Relaxed structures: Cr(110) on YOF(0001) (rhombohedral oxyfluoride structure)

The metal film is strained to fit the substrate, and the learned potential PET-MAD placed it. DFT then relaxed the substrate's upper half and the film's two nearest planes, with the rest of the film rigid.

The substrate's slab alone (32 F, 32 O and 32 Y atoms), relaxed in r2SCAN+rVV10:
96
Lattice="7.572 6.5575 0 -7.572 6.5575 0 0 0 30.2295" pbc="T T F"
F -1.894 3.277 5.5
F 1.892 3.277 5.5
F -3.787 6.556 5.5
F -0.001 6.556 5.5
F 3.785 6.556 5.5
F 7.571 6.556 5.5
F -1.894 9.835 5.5
F 1.892 9.835 5.5
Y -3.787 4.37 6.562
Y -0.001 4.37 6.562
Y 3.785 4.37 6.562
Y -5.679 7.649 6.562
Y -1.894 7.649 6.562
Y 1.892 7.649 6.562
Y 5.679 7.649 6.562
Y -0.001 10.928 6.562
O -0.001 2.185 7.127
O -5.68 5.463 7.127
O -1.894 5.463 7.127
O 1.892 5.463 7.127
O 5.678 5.464 7.127
O -3.787 8.742 7.127
O -0.001 8.742 7.127
O 3.785 8.742 7.127
O -3.786 4.371 8.813
O 0 4.371 8.813
O 3.786 4.371 8.813
O -5.679 7.65 8.813
O -1.893 7.65 8.813
O 1.893 7.65 8.813
O 5.679 7.65 8.813
O 0 10.928 8.813
Y 0 2.185 9.375
Y -5.679 5.464 9.375
Y -1.893 5.464 9.375
Y 1.893 5.464 9.375
Y 5.679 5.464 9.375
Y -3.786 8.743 9.375
Y 0 8.743 9.375
Y 3.786 8.743 9.375
F 0 0 10.426
F -1.893 3.279 10.426
F 1.893 3.279 10.426
F -3.786 6.558 10.426
F 0 6.558 10.426
F 3.786 6.558 10.426
F -1.893 9.836 10.426
F 1.893 9.836 10.426
F 0 2.186 11.783
F -5.679 5.465 11.783
F -1.893 5.465 11.783
F 1.893 5.465 11.783
F 5.679 5.465 11.783
F -3.786 8.743 11.783
F 0 8.743 11.783
F 3.786 8.743 11.783
Y 0 -0.001 12.832
Y -1.893 3.278 12.832
Y 1.893 3.278 12.832
Y -3.786 6.557 12.832
Y 0 6.557 12.832
Y 3.786 6.557 12.832
Y -1.893 9.836 12.832
Y 1.893 9.836 12.832
O -3.787 4.371 13.394
O 0 4.371 13.394
O 3.786 4.371 13.394
O -5.679 7.65 13.394
O -1.893 7.65 13.394
O 1.893 7.65 13.394
O 5.679 7.65 13.394
O 0 10.929 13.394
O -1.894 3.278 15.077
O 1.892 3.278 15.077
O -3.787 6.556 15.077
O -0.001 6.556 15.077
O 3.785 6.556 15.077
O 7.571 6.556 15.077
O -1.894 9.835 15.077
O 1.892 9.835 15.077
Y -3.787 4.371 15.643
Y -0.001 4.371 15.643
Y 3.785 4.371 15.643
Y -5.68 7.649 15.643
Y -1.894 7.649 15.643
Y 1.892 7.649 15.643
Y 5.678 7.649 15.643
Y -0.001 10.928 15.643
F -0.001 2.185 16.704
F -5.68 5.464 16.704
F -1.894 5.464 16.704
F 1.892 5.464 16.704
F 5.678 5.464 16.704
F -3.787 8.742 16.704
F -0.001 8.742 16.704
F 3.785 8.742 16.704

The strained film alone (64 Cr atoms), relaxed in r2SCAN+rVV10:
64
Lattice="7.572 6.5575 0 -7.572 6.5575 0 0 0 30.2295" pbc="T T F"
Cr 0.375 2.147 18.971
Cr 3.215 2.967 18.971
Cr -1.518 3.786 18.971
Cr 1.322 4.606 18.971
Cr -3.411 5.426 18.971
Cr 4.161 5.426 18.971
Cr -0.571 6.245 18.971
Cr 7.001 6.245 18.971
Cr -5.304 7.065 18.971
Cr 2.268 7.065 18.971
Cr -2.464 7.885 18.971
Cr 5.108 7.885 18.971
Cr 0.375 8.704 18.971
Cr 3.215 9.524 18.971
Cr -1.518 10.344 18.971
Cr 1.322 11.163 18.971
Cr -1.045 1.737 21.052
Cr 1.795 2.557 21.052
Cr -2.938 3.376 21.052
Cr -0.098 4.196 21.052
Cr -4.831 5.016 21.052
Cr 2.741 5.016 21.052
Cr -1.991 5.835 21.052
Cr 5.581 5.835 21.052
Cr -6.724 6.655 21.052
Cr 0.848 6.655 21.052
Cr -3.884 7.475 21.052
Cr 3.688 7.475 21.052
Cr -1.045 8.294 21.052
Cr 1.795 9.114 21.052
Cr -2.938 9.934 21.052
Cr -0.098 10.754 21.052
Cr 0.375 2.147 23.138
Cr 3.215 2.966 23.138
Cr -1.518 3.786 23.138
Cr 1.322 4.606 23.138
Cr -3.411 5.425 23.138
Cr 4.161 5.426 23.138
Cr -0.572 6.245 23.138
Cr 7.001 6.245 23.138
Cr -5.304 7.065 23.138
Cr 2.268 7.065 23.138
Cr -2.464 7.885 23.138
Cr 5.107 7.885 23.138
Cr 0.375 8.704 23.138
Cr 3.215 9.524 23.138
Cr -1.518 10.344 23.138
Cr 1.322 11.163 23.138
Cr -1.045 1.737 25.22
Cr 1.795 2.557 25.22
Cr -2.938 3.376 25.22
Cr -0.098 4.196 25.22
Cr -4.831 5.016 25.22
Cr 2.741 5.016 25.22
Cr -1.991 5.835 25.22
Cr 5.581 5.835 25.22
Cr -6.724 6.655 25.22
Cr 0.848 6.655 25.22
Cr -3.884 7.475 25.22
Cr 3.688 7.475 25.22
Cr -1.045 8.294 25.22
Cr 1.795 9.114 25.22
Cr -2.938 9.934 25.22
Cr -0.098 10.754 25.22
